Relaxed structures: SrPd4Bi2

One point defect at a time was put into SrPd4Bi2: Bi-on-Pd antisite; Pd-on-Bi antisite; H interstitial. The perfect cell has 28 atoms. Its lattice was held, and the atoms relaxed.

SrPd4Bi2 (I4/mcm), relaxed in PBEsol:
{"group": "I4/mcm", "cell": {"a": 8.279, "c": 8.689}, "sites": [["Bi", "8h", 0.1534, 0.3466, 0.5], ["Pd", "16l", 0.1449, 0.3551, 0.1652], ["Sr", "4a", 0, 0, 0.25]]}

A neutral Bi-on-Pd antisite in SrPd4Bi2 (I4/mcm), 28-atom cell, relaxed in r2SCAN:
28
Lattice="-8.3719 0 0 0 -8.3719 0 0 0 8.7096" pbc="T T T"
Bi -7.021 -2.835 0.004
Pd -7.232 -5.381 1.441
Pd -1.195 -3.046 1.441
Pd -5.331 -1.145 1.425
Bi -3.06 -7.246 1.567
Sr -4.252 -4.067 2.234
Sr -8.253 -0.066 2.234
Pd -5.439 -7.077 2.945
Pd -1.303 -5.489 2.927
Pd -7.109 -2.923 2.854
Pd -2.892 -1.253 2.945
Bi -7.13 -5.427 4.321
Bi -1.242 -2.944 4.321
Bi -5.414 -1.228 4.329
Bi -2.936 -7.122 4.706
Pd -7.072 -2.886 5.676
Pd -5.482 -7.096 5.797
Pd -1.22 -5.406 5.787
Pd -2.91 -1.296 5.797
Sr -0.032 -8.367 6.519
Sr -4.181 -4.217 6.519
Pd -7.153 -5.209 7.187
Pd -1.023 -2.967 7.187
Pd -5.389 -1.203 7.221
Pd -3.057 -7.243 7.483
Bi -5.768 -7.1 8.594
Bi -1.197 -5.383 8.589
Bi -2.914 -1.582 8.594

A neutral Bi-on-Pd antisite in SrPd4Bi2 (I4/mcm), 28-atom cell, relaxed in PBEsol:
28
Lattice="-8.2787 0 0 0 -8.2787 0 0 0 8.6886" pbc="T T T"
Bi -6.93 -2.79 0.007
Pd -7.17 -5.281 1.444
Pd -1.141 -3.031 1.444
Pd -5.25 -1.111 1.427
Bi -3.042 -7.181 1.549
Sr -4.197 -4.027 2.23
Sr -8.166 -0.058 2.23
Pd -5.399 -6.982 2.936
Pd -1.296 -5.435 2.924
Pd -7.008 -2.869 2.866
Pd -2.842 -1.26 2.936
Bi -7.063 -5.344 4.314
Bi -1.205 -2.923 4.314
Bi -5.333 -1.194 4.319
Bi -2.921 -7.061 4.666
Pd -6.972 -2.832 5.674
Pd -5.44 -7.008 5.785
Pd -1.226 -5.365 5.769
Pd -2.868 -1.301 5.785
Sr -0.036 -8.276 6.501
Sr -4.136 -4.175 6.501
Pd -7.098 -5.135 7.163
Pd -0.996 -2.958 7.163
Pd -5.303 -1.163 7.21
Pd -3.058 -7.197 7.447
Bi -5.733 -7.009 8.581
Bi -1.203 -5.342 8.563
Bi -2.87 -1.594 8.581

A neutral Pd-on-Bi antisite in SrPd4Bi2 (I4/mcm), 28-atom cell, relaxed in r2SCAN:
{"group": "Amm2", "cell": {"a": 8.71, "b": 11.84, "c": 11.84}, "sites": [["Bi", "2a", 0, 0, 0.3368], ["Bi", "2a", 0, 0, 0.6619], ["Bi", "2b", 0.5, 0, 0.8677], ["Bi", "4d", 0, 0.1622, 0.0021], ["Bi", "4e", 0.5, 0.1458, 0.4991], ["Pd", "2b", 0.5, 0, 0.1406], ["Pd", "4c", 0.1647, 0, 0.864], ["Pd", "4c", 0.1726, 0, 0.1354], ["Pd", "4c", 0.3378, 0, 0.6588], ["Pd", "4c", 0.3397, 0, 0.339], ["Pd", "8f", 0.1681, 0.1339, 0.5001], ["Pd", "8f", 0.335, 0.1546, 0.9999], ["Sr", "8f", 0.2586, 0.2451, 0.2491]]}

A neutral Pd-on-Bi antisite in SrPd4Bi2 (I4/mcm), 28-atom cell, relaxed in PBEsol:
{"group": "Amm2", "cell": {"a": 8.689, "b": 11.708, "c": 11.708}, "sites": [["Bi", "2a", 0, 0, 0.3357], ["Bi", "2a", 0, 0, 0.6632], ["Bi", "2b", 0.5, 0, 0.8685], ["Bi", "4d", 0, 0.1632, 0.0019], ["Bi", "4e", 0.5, 0.1439, 0.499], ["Pd", "2b", 0.5, 0, 0.1391], ["Pd", "4c", 0.1653, 0, 0.8662], ["Pd", "4c", 0.1734, 0, 0.1334], ["Pd", "4c", 0.3378, 0, 0.6598], ["Pd", "4c", 0.3399, 0, 0.3374], ["Pd", "8f", 0.1686, 0.1319, 0.4998], ["Pd", "8f", 0.3354, 0.156, 0.0006], ["Sr", "8f", 0.2594, 0.2453, 0.2491]]}

A neutral H interstitial in SrPd4Bi2 (I4/mcm), 28-atom cell, relaxed in r2SCAN:
29
Lattice="-8.3719 0 0 0 -8.3719 0 0 0 8.7096" pbc="T T T"
Bi -5.552 -7.132 0
Bi -1.293 -5.654 0
Bi -7.003 -2.877 0
Bi -2.753 -1.387 0
Pd -7.11 -5.32 1.446
Pd -1.172 -3.19 1.435
Pd -5.197 -1.295 1.437
Pd -3.122 -7.216 1.454
Sr -4.135 -4.281 2.133
Sr -8.358 -0.052 2.168
Pd -5.545 -7.289 2.938
Pd -1.164 -5.591 2.92
Pd -7.143 -2.856 2.899
Pd -2.781 -1.262 2.915
H -6.495 -7.725 4.355
Bi -2.911 -7.167 4.355
Bi -7.08 -5.341 4.355
Bi -1.235 -3.018 4.355
Bi -5.274 -1.484 4.355
Pd -5.545 -7.289 5.771
Pd -1.164 -5.591 5.789
Pd -7.143 -2.856 5.81
Pd -2.781 -1.262 5.795
Sr -8.358 -0.052 6.542
Sr -4.135 -4.281 6.577
Pd -3.122 -7.216 7.255
Pd -7.11 -5.32 7.264
Pd -1.172 -3.19 7.275
Pd -5.197 -1.295 7.272

A neutral H interstitial in SrPd4Bi2 (I4/mcm), 28-atom cell, relaxed in PBEsol:
29
Lattice="-8.2787 0 0 0 -8.2787 0 0 0 8.6886" pbc="T T T"
Bi -5.472 -7.038 0
Bi -1.286 -5.574 0
Bi -6.917 -2.856 0
Bi -2.742 -1.378 0
Pd -7.086 -5.293 1.445
Pd -1.118 -3.124 1.432
Pd -5.171 -1.23 1.437
Pd -3.05 -7.184 1.452
Sr -4.096 -4.229 2.13
Sr -8.258 -0.054 2.167
Pd -5.442 -7.153 2.93
Pd -1.212 -5.495 2.914
Pd -7.022 -2.859 2.89
Pd -2.773 -1.294 2.903
H -6.382 -7.639 4.344
Bi -2.893 -7.115 4.344
Bi -7.033 -5.296 4.344
Bi -1.197 -2.989 4.344
Bi -5.209 -1.456 4.344
Pd -5.442 -7.153 5.758
Pd -1.212 -5.495 5.775
Pd -7.022 -2.859 5.799
Pd -2.773 -1.294 5.785
Sr -8.258 -0.054 6.521
Sr -4.096 -4.229 6.559
Pd -3.05 -7.184 7.237
Pd -7.086 -5.293 7.244
Pd -1.118 -3.124 7.257
Pd -5.171 -1.23 7.251
